Relaxed structures: Zr6GeSb2

Films of Zr6GeSb2 with (10-10) faces were cut to different thicknesses. Each has the bulk's composition, and bare surfaces. Indices refer to the conventional cell of the ordered crystal (P-62m). The in-plane lattice was held at the bulk's, and all atoms relaxed.

Zr6GeSb2 (P-62m), relaxed in PBEsol:
{"group": "P-62m", "cell": {"a": 7.521, "c": 3.904}, "sites": [["Ge", "1a", 0, 0, 0], ["Sb", "2d", "1/3", "2/3", 0.5], ["Zr", "3f", 0, 0.6007, 0], ["Zr", "3g", 0, 0.2457, 0.5]]}

The (10-10) surface of Zr6GeSb2 (P-62m), 6.5 Å film, relaxed in r2SCAN:
9
Lattice="7.5871 0 0 0 3.9566 0 0 0 18.2045" pbc="T T F"
Zr 5.372 0 6.822
Sb 0.033 1.978 6.877
Zr 2.872 1.978 7.382
Zr 0.777 0 9.102
Ge 3.655 0 9.102
Zr 5.568 1.978 9.102
Zr 2.872 1.978 10.823
Sb 0.033 1.978 11.328
Zr 5.372 0 11.383

The (10-10) surface of Zr6GeSb2 (P-62m), 6.5 Å film, relaxed in PBEsol:
9
Lattice="7.5208 0 0 0 3.9045 0 0 0 18.2045" pbc="T T F"
Zr 5.311 0 6.846
Sb 0.031 1.952 6.891
Zr 2.843 1.952 7.398
Zr 0.789 0 9.102
Ge 3.631 0 9.102
Zr 5.531 1.952 9.102
Zr 2.843 1.952 10.807
Sb 0.031 1.952 11.314
Zr 5.311 0 11.358

The (10-10) surface of Zr6GeSb2 (P-62m), 13.0 Å film, relaxed in r2SCAN:
18
Lattice="7.5871 0 0 0 3.9566 0 0 0 24.718" pbc="T T F"
Zr 5.366 0 6.747
Sb 0.022 1.978 6.859
Zr 2.875 1.978 7.367
Ge 3.727 0 9.018
Zr 0.775 0 9.06
Zr 5.61 1.978 9.093
Zr 2.874 1.978 10.678
Sb 0.003 1.978 11.259
Zr 5.302 0 11.698
Zr 1.508 0 13.02
Sb 3.797 1.978 13.459
Zr 6.667 1.978 14.04
Zr 1.817 1.978 15.625
Zr 4.569 0 15.658
Ge 7.521 0 15.699
Zr 6.669 1.978 17.351
Sb 3.816 1.978 17.859
Zr 1.573 0 17.971

The (10-10) surface of Zr6GeSb2 (P-62m), 13.0 Å film, relaxed in PBEsol:
18
Lattice="7.5208 0 0 0 3.9045 0 0 0 24.718" pbc="T T F"
Zr 5.3 0 6.801
Sb 0.016 1.952 6.891
Zr 2.844 1.952 7.413
Zr 0.777 0 9.086
Ge 3.698 0 9.058
Zr 5.573 1.952 9.116
Zr 2.848 1.952 10.704
Sb 0.006 1.952 11.264
Zr 5.26 0 11.706
Zr 1.5 0 13.012
Sb 3.767 1.952 13.454
Zr 6.608 1.952 14.014
Zr 4.537 0 15.632
Zr 1.813 1.952 15.602
Ge 7.459 0 15.66
Zr 6.604 1.952 17.305
Sb 3.776 1.952 17.827
Zr 1.54 0 17.917

The (10-10) surface of Zr6GeSb2 (P-62m), 19.5 Å film, relaxed in r2SCAN:
27
Lattice="7.5871 0 0 0 3.9566 0 0 0 31.2314" pbc="T T F"
Zr 5.37 0 6.716
Sb 0.027 1.978 6.836
Zr 2.881 1.978 7.327
Zr 0.782 0 9.035
Ge 3.729 0 8.979
Zr 5.612 1.978 9.063
Zr 2.88 1.978 10.643
Sb 0.01 1.978 11.226
Zr 5.307 0 11.669
Zr 1.504 0 12.992
Sb 3.784 1.978 13.426
Zr 6.654 1.978 14.002
Zr 4.55 0 15.616
Ge 7.573 0 15.616
Zr 1.844 1.978 15.616
Zr 6.654 1.978 17.229
Sb 3.784 1.978 17.806
Zr 1.504 0 18.239
Zr 5.307 0 19.562
Sb 0.01 1.978 20.005
Zr 2.88 1.978 20.589
Zr 0.782 0 22.197
Zr 5.612 1.978 22.169
Ge 3.729 0 22.252
Zr 2.881 1.978 23.904
Sb 0.027 1.978 24.396
Zr 5.37 0 24.516

The (10-10) surface of Zr6GeSb2 (P-62m), 19.5 Å film, relaxed in PBEsol:
27
Lattice="7.5208 0 0 0 3.9045 0 0 0 31.2314" pbc="T T F"
Zr 5.306 0 6.799
Sb 0.02 1.952 6.897
Zr 2.85 1.952 7.403
Ge 3.7 0 9.048
Zr 0.782 0 9.09
Zr 5.575 1.952 9.116
Zr 2.851 1.952 10.697
Sb 0.01 1.952 11.262
Zr 5.264 0 11.706
Zr 1.492 0 13.013
Sb 3.754 1.952 13.446
Zr 6.595 1.952 14.008
Zr 4.51 0 15.616
Ge 7.507 0 15.616
Zr 1.836 1.952 15.616
Zr 6.595 1.952 17.224
Sb 3.754 1.952 17.785
Zr 1.492 0 18.218
Zr 5.264 0 19.526
Sb 0.01 1.952 19.969
Zr 2.851 1.952 20.534
Zr 0.782 0 22.141
Zr 5.575 1.952 22.115
Ge 3.7 0 22.183
Zr 2.85 1.952 23.828
Sb 0.02 1.952 24.335
Zr 5.306 0 24.432
